Relaxed crystal structures

TaW2B4 (Immm), relaxed in PBE:
{"group": "Immm", "cell": {"a": 3.221, "b": 3.101, "c": 13.922}, "sites": [["Ta", "2a", 0, 0, 0], ["W", "4j", 0.5, 0, 0.3144], ["B", "4i", 0, 0, 0.4343], ["B", "4j", 0.5, 0, 0.1352]]}

HfTa2B4 (Immm), relaxed in PBE:
{"group": "Immm", "cell": {"a": 3.359, "b": 3.162, "c": 14.156}, "sites": [["Hf", "2a", 0, 0, 0], ["Ta", "4j", 0.5, 0, 0.3139], ["B", "4i", 0, 0, 0.435], ["B", "4j", 0.5, 0, 0.1341]]}

Ta3B2C2 (Immm), relaxed in PBE:
{"group": "Immm", "cell": {"a": 3.203, "b": 2.935, "c": 15.342}, "sites": [["Ta", "2a", 0, 0, 0], ["Ta", "4j", 0.5, 0, 0.324], ["B", "4i", 0, 0, 0.4383], ["C", "4j", 0.5, 0, 0.1184]]}

Hf2TaB2C2 (Immm), relaxed in PBE:
{"group": "Immm", "cell": {"a": 3.303, "b": 2.953, "c": 16.01}, "sites": [["Ta", "2a", 0, 0, 0], ["Hf", "4j", 0.5, 0, 0.3255], ["B", "4i", 0, 0, 0.4408], ["C", "4j", 0.5, 0, 0.1086]]}
